Relaxed structures: I-42d CuGaTe2(110) on P42/mnm MgF2(101)

2 cells of CuGaTe2(110) on 4 of MgF2(101), with [1-1-1] along [1-1-1]; the film is strained by +1.8% and −2.5% in the plane and +0.7% along its normal. The learned potential PET-MAD placed the film on the substrate, for up to three pairs of terminations. DFT then relaxed up to 6 Å on each side of the interface, with the rest of the substrate held and the rest of the film rigid, and the same atoms of each slab alone.

The interface (22 Cu, 128 F, 22 Ga, 64 Mg and 44 Te atoms), relaxed in r2SCAN+rVV10:
280
Lattice="4.5863 5.495 0 -9.1727 10.99 0 0 0 57.6" pbc="T T F"
F 0.908 2.258 7.092
F -3.205 5.004 7.09
F 1.381 5.004 7.09
F -3.678 7.753 7.092
F 0.908 7.753 7.092
F -7.792 10.499 7.09
F -3.205 10.499 7.09
F -3.678 13.248 7.092
Mg 0.13 0.723 7.879
Mg -2.424 3.471 7.878
Mg 2.162 3.471 7.878
Mg -4.457 6.218 7.879
Mg 0.13 6.218 7.879
Mg -7.01 8.966 7.878
Mg -2.424 8.966 7.878
Mg -4.457 11.713 7.879
F -1.399 1.837 8.545
F -0.896 4.584 8.547
F 3.69 4.585 8.547
F -5.986 7.332 8.545
F -1.399 7.332 8.545
F -5.483 10.079 8.547
F -0.896 10.079 8.547
F -5.986 12.827 8.545
F 1.39 3.345 9.669
F -3.684 6.093 9.669
F 0.902 6.093 9.669
F -3.196 8.84 9.669
F 1.39 8.84 9.669
F -8.271 11.588 9.669
F -3.684 11.588 9.669
F -3.196 14.335 9.669
Mg -0.021 4.497 10.379
Mg -2.273 7.245 10.379
Mg 2.314 7.245 10.379
Mg -4.607 9.992 10.379
Mg -0.021 9.992 10.379
Mg -6.859 12.74 10.379
Mg -2.273 12.74 10.379
Mg -4.607 15.487 10.379
F -0.897 2.903 11.144
F -1.395 5.651 11.144
F 3.191 5.651 11.144
F -5.484 8.398 11.144
F -0.897 8.398 11.144
F -5.982 11.146 11.144
F -1.395 11.146 11.144
F -5.484 13.893 11.144
F 1.388 1.682 12.154
F -3.681 4.429 12.154
F 0.905 4.429 12.154
F -3.198 7.177 12.154
F 1.388 7.177 12.154
F -8.268 9.924 12.154
F -3.681 9.924 12.154
F -3.198 12.672 12.154
Mg 0 2.84 12.919
Mg -2.293 5.588 12.919
Mg 2.293 5.588 12.919
Mg -4.586 8.335 12.919
Mg 0 8.335 12.919
Mg -6.879 11.083 12.919
Mg -2.293 11.083 12.919
Mg -4.586 13.831 12.919
F -0.905 1.252 13.684
F -1.388 3.999 13.684
F 3.198 3.999 13.684
F -5.491 6.747 13.684
F -0.905 6.747 13.684
F -5.975 9.494 13.684
F -1.388 9.494 13.684
F -5.491 12.242 13.684
F 0.905 2.762 14.68
F -3.198 5.51 14.68
F 1.388 5.51 14.68
F -3.681 8.257 14.68
F 0.905 8.257 14.68
F -7.784 11.005 14.68
F -3.198 11.005 14.68
F -3.681 13.752 14.68
Mg 0 1.173 15.445
Mg -2.293 3.921 15.445
Mg 2.293 3.921 15.445
Mg -4.586 6.668 15.445
Mg 0 6.668 15.445
Mg -6.879 9.416 15.445
Mg -2.293 9.416 15.445
Mg -4.586 12.163 15.445
F -1.388 2.332 16.21
F -0.905 5.08 16.21
F 3.681 5.08 16.21
F -5.975 7.827 16.21
F -1.388 7.827 16.21
F -5.491 10.575 16.21
F -0.905 10.575 16.21
F -5.975 13.322 16.21
F 0.905 1.095 17.207
F -3.198 3.843 17.207
F 1.388 3.842 17.207
F -3.681 6.59 17.207
F 0.905 6.59 17.207
F -7.784 9.338 17.207
F -3.198 9.338 17.207
F -3.682 12.085 17.207
Mg 0 5.001 17.971
Mg -2.293 7.749 17.971
Mg 2.293 7.749 17.971
Mg -4.586 10.496 17.971
Mg 0 10.496 17.971
Mg -6.879 13.244 17.971
Mg -2.293 13.244 17.971
Mg -4.586 15.991 17.971
F -0.905 3.413 18.736
F -1.388 6.16 18.736
F 3.198 6.16 18.736
F -5.491 8.908 18.736
F -0.905 8.907 18.736
F -5.975 11.655 18.736
F -1.388 11.655 18.736
F -5.491 14.403 18.736
F 1.388 2.175 19.733
F -3.682 4.923 19.733
F 0.905 4.923 19.733
F -3.198 7.67 19.733
F 1.388 7.67 19.733
F -8.268 10.418 19.733
F -3.682 10.418 19.733
F -3.198 13.165 19.733
Mg 0 3.334 20.497
Mg -2.293 6.082 20.497
Mg 2.293 6.082 20.497
Mg -4.586 8.829 20.497
Mg 0 8.829 20.497
Mg -6.879 11.577 20.497
Mg -2.293 11.577 20.497
Mg -4.586 14.324 20.497
F -5.452 7.21 21.247
F -5.999 9.965 21.225
F -5.461 12.709 21.23
F -0.896 1.743 21.269
F -1.412 4.481 21.29
F 3.173 4.48 21.255
F -0.9 7.241 21.297
F -1.404 9.97 21.269
F 0.873 3.305 22.278
F -3.175 6.013 22.3
F 1.395 6.03 22.282
F -3.687 8.752 22.297
F 0.881 8.776 22.304
F -7.763 11.533 22.266
F -3.158 11.514 22.282
F -3.711 14.268 22.263
Mg 0.017 1.71 23.044
Mg 2.278 4.434 23.046
Mg -4.575 7.136 23.047
Mg -6.884 9.909 22.987
Mg -4.588 12.655 23.005
Mg -2.328 4.417 23.108
Mg 0.027 7.171 23.088
Mg -2.296 9.902 23.056
F 3.715 5.58 23.719
F -6.035 8.253 23.668
F -5.424 11 23.669
F -6.027 13.785 23.692
F -1.411 2.831 23.824
F -0.907 5.575 23.815
F -0.856 11.006 23.786
F -1.367 8.327 23.869
F 0.905 1.643 24.835
F -7.674 9.892 24.794
F -3.782 12.596 24.81
F 1.456 4.367 24.898
F -3.731 7.071 24.902
F 0.944 7.065 24.901
F -3.135 9.834 24.9
F -3.263 4.298 24.995
Mg -2.26 13.678 25.443
Mg -4.709 10.909 25.485
Mg -6.711 13.717 25.543
Mg -4.606 16.459 25.468
Mg -0.075 5.456 25.595
Mg -2.252 8.164 25.613
Mg -0.167 10.957 25.64
Mg -2.134 2.671 25.671
F -5.434 9.268 26.134
F -5.213 14.797 26.093
F -6.046 12.068 26.192
F -1.642 12.056 26.167
F 3.317 6.594 26.341
F -0.876 3.932 26.362
F -1.31 6.714 26.359
F -1.117 9.446 26.705
Te 2.165 3.672 28.58
Te -4.344 6.538 28.619
Te 1.138 7.719 28.611
Ga -0.64 9.643 28.826
Te -5.703 10.514 28.86
Cu 0.498 5.367 29.271
Cu -6.159 8.072 29.377
Ga -7.417 12.368 29.506
Cu -5.654 14.746 30.767
Ga -2.092 2.548 30.867
Te -1.3 5.048 30.949
Cu -3.247 6.716 30.897
Te -2.256 9.075 30.883
Te -3.536 13.266 30.893
Te -0.192 0.693 31.033
Ga -4.283 10.755 31.012
Te 2.206 3.542 32.999
Te -4.657 6.344 32.992
Cu -7.82 12.122 33.041
Ga 0.216 5.29 33.074
Te 1.069 7.771 33.083
Ga -6.674 8.065 33.072
Cu -0.903 9.416 33.051
Te -5.806 10.53 33.14
Te -0.086 0.901 35.146
Te -2.379 9.143 35.146
Cu -2.072 2.528 35.193
Te -1.218 4.93 35.239
Ga -3.225 6.665 35.19
Cu -4.365 10.77 35.193
Te -3.511 13.172 35.239
Ga -5.518 14.908 35.19
Cu 0.22 5.274 37.327
Te 1.078 7.675 37.281
Cu -6.66 8.022 37.327
Ga -0.931 9.412 37.332
Te -5.801 10.423 37.281
Ga -7.81 12.159 37.332
Te 2.206 3.648 37.376
Te -4.673 6.396 37.376
Te -1.232 5.022 39.419
Te -3.526 13.265 39.419
Te -0.071 0.809 39.512
Ga -2.078 2.544 39.463
Cu -3.218 6.649 39.466
Te -2.364 9.051 39.512
Ga -4.371 10.786 39.463
Cu -5.512 14.892 39.466
Te 2.225 3.554 41.554
Ga 0.216 5.291 41.605
Te -4.654 6.302 41.554
Te 1.059 7.769 41.649
Ga -6.664 8.038 41.605
Cu -0.927 9.396 41.6
Te -5.82 10.517 41.649
Cu -7.806 12.143 41.6
Te -0.086 0.901 43.692
Cu -2.072 2.528 43.739
Ga -3.225 6.665 43.736
Te -2.379 9.143 43.692
Cu -4.365 10.77 43.739
Ga -5.518 14.908 43.736
Te -1.218 4.93 43.785
Te -3.511 13.172 43.785
Te 1.096 7.686 45.826
Te -5.783 10.434 45.826
Te 2.207 3.628 45.94
Cu 0.235 5.28 45.869
Te -4.673 6.375 45.94
Cu -6.644 8.027 45.869
Ga -0.94 9.389 45.878
Ga -7.819 12.137 45.878
Te -1.275 5.086 47.939
Te -3.569 13.329 47.939
Te -0.091 0.771 48.035
Ga -2.023 2.581 47.995
Te -2.384 9.014 48.035
Ga -4.317 10.823 47.995
Cu -3.417 6.62 48.188
Cu -5.711 14.862 48.188
Cu -0.449 9.628 49.519
Cu -7.328 12.375 49.519
Ga 0.719 5.311 49.592
Ga -6.16 8.059 49.592
Te 1.205 7.799 50.212
Te -5.675 10.546 50.212
Te 2.361 3.624 50.503
Te -4.518 6.371 50.503

The strained slab of I-42d CuGaTe2(110) alone (22 Cu, 22 Ga and 44 Te atoms), relaxed in r2SCAN+rVV10:
88
Lattice="4.5863 5.495 0 -9.1727 10.99 0 0 0 35.84" pbc="T T F"
Te 2.325 3.729 6.909
Te -4.555 6.476 6.909
Te 1.19 7.774 7.164
Te -5.69 10.521 7.163
Cu 0.681 5.367 7.818
Cu -6.199 8.114 7.818
Ga -0.464 9.693 7.849
Ga -7.344 12.44 7.848
Cu -3.388 6.563 9.194
Cu -5.68 14.806 9.194
Ga -2.018 2.532 9.377
Te -1.261 5.046 9.362
Ga -4.311 10.774 9.377
Te -3.554 13.289 9.362
Te -0.078 0.726 9.453
Te -2.372 8.968 9.453
Te 2.213 3.58 11.443
Te -4.667 6.327 11.443
Ga 0.205 5.319 11.525
Ga -6.674 8.066 11.525
Cu -0.91 9.398 11.519
Cu -7.789 12.146 11.519
Te 1.089 7.785 11.557
Te -5.79 10.533 11.557
Te -0.085 0.913 13.603
Cu -2.071 2.54 13.65
Ga -3.224 6.677 13.647
Te -2.379 9.156 13.603
Cu -4.365 10.783 13.65
Ga -5.518 14.92 13.647
Te -1.217 4.942 13.696
Te -3.51 13.185 13.696
Te 1.079 7.687 15.738
Te -5.801 10.435 15.738
Te 2.207 3.66 15.833
Cu 0.22 5.287 15.784
Te -4.673 6.408 15.833
Cu -6.659 8.034 15.784
Ga -0.93 9.424 15.788
Ga -7.81 12.171 15.788
Ga -2.078 2.556 17.92
Te -1.232 5.035 17.876
Cu -3.218 6.661 17.923
Ga -4.371 10.799 17.92
Te -3.525 13.277 17.876
Cu -5.511 14.904 17.923
Te -0.071 0.821 17.969
Te -2.364 9.063 17.969
Te 2.225 3.566 20.011
Te -4.654 6.314 20.011
Ga 0.216 5.303 20.061
Te 1.06 7.782 20.106
Ga -6.663 8.05 20.061
Cu -0.926 9.408 20.057
Te -5.82 10.529 20.106
Cu -7.806 12.155 20.057
Te -0.085 0.913 22.149
Te -2.379 9.156 22.149
Cu -2.071 2.54 22.196
Te -1.217 4.942 22.242
Ga -3.224 6.677 22.193
Cu -4.365 10.783 22.196
Te -3.51 13.185 22.242
Ga -5.518 14.92 22.193
Cu 0.236 5.292 24.326
Te 1.096 7.698 24.283
Cu -6.644 8.039 24.326
Ga -0.94 9.402 24.334
Te -5.783 10.446 24.283
Ga -7.819 12.149 24.334
Te 2.207 3.64 24.397
Te -4.672 6.388 24.397
Te -1.275 5.099 26.395
Te -3.568 13.341 26.395
Te -0.09 0.783 26.492
Ga -2.023 2.593 26.452
Te -2.383 9.026 26.492
Ga -4.316 10.835 26.452
Cu -3.417 6.632 26.645
Cu -5.71 14.874 26.645
Ga 0.72 5.323 28.049
Ga -6.16 8.071 28.049
Cu -0.448 9.64 27.975
Cu -7.328 12.388 27.975
Te 1.205 7.811 28.669
Te -5.674 10.558 28.669
Te 2.361 3.636 28.959
Te -4.518 6.383 28.959
